Relaxed structures: P21/c La2SiO5(100) on Fm-3m NaH(100)

2 cells of La2SiO5(100) on 9 of NaH(100), with [011] along [011]; the film is strained by +1.8% and −4.8% in the plane and +2.0% along its normal. The learned potential PET-MAD placed the film on the substrate, for up to three pairs of terminations. DFT then relaxed up to 6 Å on each side of the interface, with the rest of the substrate held and the rest of the film rigid, and the same atoms of each slab alone.

The interface (72 H, 48 La, 72 Na, 120 O and 24 Si atoms), relaxed in r2SCAN+rVV10:
336
Lattice="10.0954 0 0 0 10.0954 0 0 0 57.6" pbc="T T F"
H 3.363 0.004 6.787
H 6.728 0.004 6.787
H 10.094 0.004 6.787
Na 1.685 1.683 6.808
Na 5.05 1.683 6.808
Na 8.415 1.683 6.808
H 3.363 3.369 6.787
H 6.728 3.369 6.787
H 10.094 3.369 6.787
Na 1.685 5.048 6.808
Na 5.05 5.048 6.808
Na 8.415 5.048 6.808
H 3.363 6.734 6.787
H 6.728 6.734 6.787
H 10.094 6.734 6.787
Na 1.685 8.413 6.808
Na 5.05 8.413 6.808
Na 8.415 8.413 6.808
Na 0.01 0.007 9.177
Na 3.375 0.007 9.177
Na 6.74 0.007 9.177
H 1.685 1.69 9.183
H 5.051 1.69 9.183
H 8.416 1.69 9.183
Na 0.01 3.372 9.177
Na 3.375 3.372 9.177
Na 6.74 3.372 9.177
H 1.685 5.055 9.183
H 5.051 5.055 9.183
H 8.416 5.055 9.183
Na 0.01 6.737 9.177
Na 3.375 6.737 9.177
Na 6.74 6.737 9.177
H 1.685 8.42 9.183
H 5.051 8.42 9.183
H 8.416 8.42 9.183
H 0 0 11.551
H 3.365 0 11.551
H 6.73 0 11.551
Na 1.683 1.683 11.551
Na 5.048 1.683 11.551
Na 8.413 1.683 11.551
H 0 3.365 11.551
H 3.365 3.365 11.551
H 6.73 3.365 11.551
Na 1.683 5.048 11.551
Na 5.048 5.048 11.551
Na 8.413 5.048 11.551
H 0 6.73 11.551
H 3.365 6.73 11.551
H 6.73 6.73 11.551
Na 1.683 8.413 11.551
Na 5.048 8.413 11.551
Na 8.413 8.413 11.551
Na 0 0 13.931
Na 3.365 0 13.931
Na 6.73 0 13.931
H 1.683 1.683 13.931
H 5.048 1.683 13.931
H 8.413 1.683 13.931
Na 0 3.365 13.931
Na 3.365 3.365 13.931
Na 6.73 3.365 13.931
H 1.683 5.048 13.931
H 5.048 5.048 13.931
H 8.413 5.048 13.931
Na 0 6.73 13.931
Na 3.365 6.73 13.931
Na 6.73 6.73 13.931
H 1.683 8.413 13.931
H 5.048 8.413 13.931
H 8.413 8.413 13.931
H 0 0 16.31
H 3.365 0 16.31
H 6.73 0 16.31
Na 1.683 1.683 16.31
Na 5.048 1.683 16.31
Na 8.413 1.683 16.31
H 0 3.365 16.31
H 3.365 3.365 16.31
H 6.73 3.365 16.31
Na 1.683 5.048 16.31
Na 5.048 5.048 16.31
Na 8.413 5.048 16.31
H 0 6.73 16.31
H 3.365 6.73 16.31
H 6.73 6.73 16.31
Na 1.683 8.413 16.31
Na 5.048 8.413 16.31
Na 8.413 8.413 16.31
Na 0 0 18.69
Na 3.365 0 18.69
Na 6.73 0 18.69
H 1.683 1.683 18.69
H 5.048 1.683 18.69
H 8.413 1.683 18.69
Na 0 3.365 18.69
Na 3.365 3.365 18.69
Na 6.73 3.365 18.69
H 1.683 5.048 18.69
H 5.048 5.048 18.69
H 8.413 5.048 18.69
Na 0 6.73 18.69
Na 3.365 6.73 18.69
Na 6.73 6.73 18.69
H 1.683 8.413 18.69
H 5.048 8.413 18.69
H 8.413 8.413 18.69
H 10.041 0.055 20.929
Na 1.804 1.673 21.032
Na 8.381 1.718 21.017
H 0.021 6.69 20.971
Na 1.658 8.446 20.985
Na 4.99 8.396 21.024
H 3.407 10.085 20.961
H 6.734 10.071 21.039
H -0.001 3.374 21.054
Na 1.671 5.067 21.053
H 3.338 6.739 21.068
H 6.71 6.74 21.121
Na 8.454 8.291 21.089
Na 5.021 1.657 21.223
H 3.399 3.404 21.206
Na 8.43 5.101 21.204
H 6.761 3.37 21.338
Na 5.065 5.084 21.303
Na 0.063 0.079 23.064
H 1.61 8.582 23.18
Na 6.74 9.829 23.203
H 1.635 1.705 23.282
Na 0.177 3.32 23.273
Na 2.993 6.903 23.283
H 8.456 8.572 23.452
H 5.334 1.372 23.696
H 8.649 1.575 23.765
H 4.691 5.381 23.757
Na 3.429 3.221 23.904
H 1.675 4.98 23.936
Na 6.79 3.156 24.018
H 8.796 4.724 24.018
H 4.673 8.614 24.192
Na 2.772 0.137 24.314
Na 7.297 6.321 24.498
Na 0.128 7.893 24.604
O 3.664 1.833 25.962
O 6.228 4.693 26.033
O 1.026 9.66 25.972
La 5.422 0.156 26.195
La 0.411 5.118 26.198
La 4.378 6.286 26.177
O 8.893 6.962 26.16
O 1.836 7.099 26.197
La 9.351 1.264 26.264
O 6.869 2.073 26.298
O 6.291 7.667 26.343
O 1.128 2.698 26.377
Si 1.902 8.609 26.839
Si 2.691 2.737 26.867
Si 6.991 3.588 26.909
O 2.992 4.371 26.857
Si 7.794 7.836 26.943
O 3.531 8.895 26.905
O 7.984 9.48 26.922
O 8.639 3.754 26.984
O 1.49 8.68 28.447
O 5.528 0.161 28.543
O 2.829 2.362 28.48
O 6.56 3.669 28.508
O 4.341 6.377 28.532
O 9.38 1.318 28.594
O 0.518 5.198 28.564
O 7.865 7.477 28.561
La 8.997 3.534 29.407
La 2.698 4.787 29.355
La 3.929 8.582 29.351
La 7.72 9.843 29.421
La 1.223 0.758 29.795
La 4.967 2.067 29.805
La 6.266 5.824 29.791
La 10.027 7.11 29.796
O 3.407 0.409 30.634
O 4.618 4.261 30.65
O 8.45 5.468 30.638
O 7.424 1.854 30.683
O 0.983 3.205 30.659
O 2.383 6.895 30.678
O 5.998 8.265 30.665
O 9.676 9.303 30.655
O 1.027 1.176 32.235
O 5.385 1.808 32.246
O 6.075 6.224 32.235
O 0.338 6.856 32.246
Si 7.018 1.982 32.268
Si 1.105 2.817 32.252
Si 1.97 7.03 32.268
Si 6.153 7.865 32.252
O 2.598 3.132 32.82
O 7.23 3.49 32.845
O 7.645 8.179 32.82
O 2.183 8.538 32.845
La 3.407 0.652 33.072
La 4.845 4.28 33.077
La 8.454 5.7 33.072
La 9.893 9.328 33.077
O 0.037 3.511 33.226
O 5.085 8.559 33.226
O 7.79 0.976 33.253
O 2.742 6.024 33.253
O 4.076 2.519 34.904
O 6.776 5.03 34.923
O 9.124 7.566 34.904
O 1.729 10.078 34.923
La 8.46 2.842 35.081
La 1.98 4.257 35.076
La 3.413 7.89 35.081
La 7.027 9.304 35.076
O 4.638 0.003 35.307
O 9.265 0.361 35.336
O 9.685 5.05 35.307
O 4.218 5.409 35.336
Si 0.663 0.675 35.902
Si 4.85 1.51 35.885
O 6.483 1.684 35.909
O 0.745 2.316 35.923
Si 5.711 5.723 35.902
Si 9.898 6.558 35.885
O 1.435 6.732 35.909
O 5.792 7.364 35.923
O 0.799 0.29 37.493
O 4.45 1.619 37.476
O 8.475 3.034 37.52
O 2.175 4.287 37.511
O 5.846 5.337 37.493
O 9.498 6.667 37.476
O 3.428 8.082 37.52
O 7.223 9.335 37.511
La 6.872 1.43 38.371
La 0.568 2.69 38.389
La 1.824 6.478 38.371
La 5.616 7.738 38.389
La 4.12 3.717 38.736
La 9.167 8.764 38.736
La 7.913 4.977 38.751
La 2.865 10.024 38.751
O 8.938 1.07 39.628
O 2.515 2.12 39.616
O 6.308 3.377 39.599
O 0.239 4.788 39.646
O 3.89 6.118 39.628
O 7.562 7.168 39.616
O 1.261 8.425 39.599
O 5.287 9.836 39.646
Si 9.068 0.685 41.22
O 3.943 4.092 41.203
O 8.3 4.723 41.214
Si 9.933 4.897 41.236
Si 4.021 5.733 41.22
O 8.991 9.139 41.203
O 3.253 9.771 41.214
Si 4.885 9.945 41.236
O 0.465 0.999 41.788
O 5.098 1.358 41.813
O 5.513 6.047 41.788
O 0.05 6.406 41.813
La 2.712 2.148 42.045
La 6.322 3.567 42.04
La 7.76 7.195 42.045
La 1.274 8.615 42.04
O 8 1.379 42.194
O 0.61 3.891 42.221
O 2.952 6.426 42.194
O 5.658 8.939 42.221
O 1.944 0.386 43.871
O 4.644 2.898 43.891
O 6.992 5.434 43.871
O 9.692 7.945 43.891
La 6.328 0.71 44.048
La 9.943 2.124 44.044
La 1.28 5.757 44.048
La 4.895 7.172 44.044
O 7.553 2.918 44.275
O 2.085 3.277 44.304
O 2.506 7.966 44.275
O 7.133 8.324 44.304
O 8.708 0.184 44.891
Si 3.579 3.59 44.87
Si 7.765 4.426 44.853
O 9.398 4.599 44.877
O 3.66 5.231 44.891
Si 8.626 8.638 44.87
Si 2.718 9.473 44.853
O 4.35 9.647 44.877
O 3.728 3.187 46.446
O 7.35 4.568 46.428
O 8.776 8.235 46.446
O 2.303 9.616 46.428
O 6.328 0.939 46.473
O 0.065 2.145 46.463
O 1.28 5.986 46.473
O 5.113 7.193 46.463
La 8.493 0.609 47.343
La 9.832 4.317 47.328
La 3.445 5.657 47.343
La 4.784 9.365 47.328
La 2.014 1.617 47.717
La 5.801 2.883 47.729
La 7.062 6.664 47.717
La 0.753 7.931 47.729
O 0.323 0.03 48.571
O 4.202 1.179 48.571
O 8.165 2.82 48.595
O 1.941 3.975 48.584
O 5.371 5.077 48.571
O 9.25 6.227 48.571
O 3.117 7.868 48.595
O 6.989 9.023 48.584
O 1.741 1.965 50.184
O 6.148 2.604 50.188
Si 7.789 2.854 50.234
Si 1.984 3.606 50.224
O 6.789 7.013 50.184
O 1.1 7.652 50.188
Si 2.742 7.901 50.234
Si 7.032 8.654 50.224
La 4.314 1.142 50.847
O 3.508 3.67 50.813
O 7.845 4.374 50.834
La 9.362 6.19 50.847
O 8.555 8.717 50.813
O 2.797 9.421 50.834
La 0.278 0.138 50.85
O 8.669 1.718 50.928
O 0.851 4.487 50.924
La 5.326 5.186 50.85
O 3.622 6.765 50.928
O 5.899 9.534 50.924

The strained slab of P21/c La2SiO5(100) alone (48 La, 120 O and 24 Si atoms), relaxed in r2SCAN+rVV10:
192
Lattice="10.0954 0 0 0 10.0954 0 0 0 38.4" pbc="T T F"
O 3.85 1.913 6.821
O 6.11 4.697 6.806
O 8.898 6.961 6.821
O 1.062 9.745 6.806
La 5.429 0.226 6.935
La 9.47 1.226 6.932
O 6.947 2.044 6.902
O 1.194 2.744 6.926
La 0.381 5.274 6.935
La 4.423 6.274 6.932
O 1.9 7.092 6.902
O 6.242 7.792 6.926
Si 2.719 2.798 7.526
Si 6.994 3.566 7.512
Si 7.767 7.846 7.526
Si 1.946 8.613 7.512
O 8.642 3.809 7.558
O 2.958 4.446 7.565
O 3.594 8.857 7.558
O 8.005 9.494 7.565
O 5.541 0.178 9.207
O 9.416 1.332 9.207
O 2.757 2.432 9.167
O 6.621 3.594 9.152
O 0.493 5.225 9.207
O 4.369 6.38 9.207
O 7.804 7.48 9.167
O 1.573 8.642 9.152
La 8.99 3.531 10.025
La 2.683 4.795 10.04
La 3.943 8.579 10.025
La 7.731 9.842 10.04
La 1.249 0.765 10.429
La 4.968 2.092 10.441
La 6.296 5.813 10.429
La 10.016 7.14 10.441
O 3.419 0.425 11.279
O 7.438 1.851 11.329
O 0.972 3.223 11.31
O 4.63 4.269 11.293
O 8.467 5.472 11.279
O 2.39 6.899 11.329
O 6.02 8.271 11.31
O 9.678 9.316 11.293
O 1.035 1.183 12.879
O 5.393 1.815 12.89
Si 7.025 1.989 12.912
Si 1.113 2.824 12.896
O 6.083 6.231 12.879
O 0.345 6.862 12.89
Si 1.978 7.036 12.912
Si 6.16 7.872 12.896
O 2.605 3.138 13.464
O 7.238 3.497 13.489
O 7.653 8.186 13.464
O 2.19 8.545 13.489
La 3.414 0.659 13.716
La 4.852 4.287 13.721
La 8.462 5.707 13.716
La 9.9 9.334 13.721
O 7.798 0.983 13.897
O 0.044 3.518 13.87
O 2.75 6.03 13.897
O 5.092 8.565 13.87
O 4.084 2.525 15.547
O 9.132 7.573 15.547
O 6.784 5.037 15.567
O 1.736 10.084 15.567
La 8.468 2.849 15.724
La 1.987 4.263 15.72
La 3.42 7.896 15.724
La 7.035 9.311 15.72
O 4.645 0.009 15.951
O 9.273 0.368 15.979
O 9.693 5.057 15.951
O 4.225 5.416 15.979
Si 0.671 0.682 16.546
Si 4.858 1.517 16.529
Si 5.719 5.729 16.546
Si 9.905 6.565 16.529
O 6.49 1.691 16.553
O 0.752 2.323 16.567
O 1.442 6.738 16.553
O 5.8 7.37 16.567
O 0.806 0.296 18.137
O 4.457 1.625 18.12
O 5.854 5.344 18.137
O 9.505 6.673 18.12
O 8.483 3.041 18.164
O 2.183 4.294 18.155
O 3.435 8.088 18.164
O 7.231 9.341 18.155
La 6.879 1.437 19.015
La 0.576 2.697 19.033
La 1.832 6.485 19.015
La 5.623 7.745 19.033
La 4.127 3.723 19.38
La 7.92 4.983 19.395
La 9.175 8.771 19.38
La 2.873 10.031 19.395
O 6.316 3.384 20.243
O 1.268 8.432 20.243
O 8.945 1.077 20.272
O 2.522 2.127 20.26
O 0.246 4.795 20.29
O 3.898 6.125 20.272
O 7.57 7.175 20.26
O 5.294 9.843 20.29
O 3.95 4.098 21.846
O 8.998 9.146 21.846
Si 9.076 0.692 21.864
O 8.308 4.73 21.858
Si 9.941 4.904 21.88
Si 4.028 5.739 21.864
O 3.26 9.778 21.858
Si 4.893 9.952 21.88
O 0.473 1.006 22.432
O 5.52 6.054 22.432
O 5.105 1.365 22.457
O 0.058 6.412 22.457
La 2.72 2.155 22.689
La 6.329 3.574 22.684
La 7.768 7.202 22.689
La 1.282 8.622 22.684
O 8.007 1.385 22.837
O 2.96 6.433 22.837
O 0.618 3.898 22.865
O 5.665 8.946 22.865
O 1.952 0.393 24.515
O 4.652 2.904 24.535
O 6.999 5.441 24.515
O 9.699 7.952 24.535
La 6.335 0.717 24.692
La 9.95 2.131 24.688
La 1.288 5.764 24.692
La 4.902 7.179 24.688
O 7.561 2.925 24.919
O 2.093 3.283 24.947
O 2.513 7.972 24.919
O 7.14 8.331 24.947
O 8.715 0.19 25.535
Si 3.586 3.597 25.514
Si 7.773 4.433 25.497
O 9.405 4.606 25.52
O 3.667 5.238 25.535
Si 8.634 8.645 25.514
Si 2.725 9.48 25.497
O 4.358 9.654 25.52
O 6.335 0.945 27.117
O 0.073 2.152 27.107
O 3.736 3.193 27.09
O 7.358 4.575 27.072
O 1.287 5.993 27.117
O 5.12 7.2 27.107
O 8.783 8.241 27.09
O 2.31 9.623 27.072
La 8.5 0.616 27.987
La 9.84 4.324 27.972
La 3.453 5.664 27.987
La 4.792 9.372 27.972
La 2.022 1.623 28.36
La 5.809 2.89 28.373
La 7.069 6.671 28.36
La 0.761 7.937 28.373
O 0.33 0.036 29.215
O 4.21 1.186 29.214
O 8.172 2.827 29.239
O 1.948 3.982 29.228
O 5.378 5.084 29.215
O 9.258 6.234 29.214
O 3.124 7.875 29.239
O 6.996 9.03 29.228
O 1.749 1.972 30.828
O 6.156 2.611 30.832
O 6.796 7.019 30.828
O 1.108 7.658 30.832
Si 7.797 2.86 30.877
Si 1.991 3.613 30.868
Si 2.749 7.908 30.877
Si 7.039 8.661 30.868
La 0.285 0.145 31.494
La 4.322 1.149 31.49
O 3.515 3.676 31.457
O 7.852 4.38 31.478
La 5.333 5.193 31.494
La 9.37 6.197 31.49
O 8.563 8.724 31.457
O 2.805 9.428 31.478
O 8.677 1.724 31.572
O 0.859 4.493 31.568
O 3.629 6.772 31.572
O 5.907 9.541 31.568
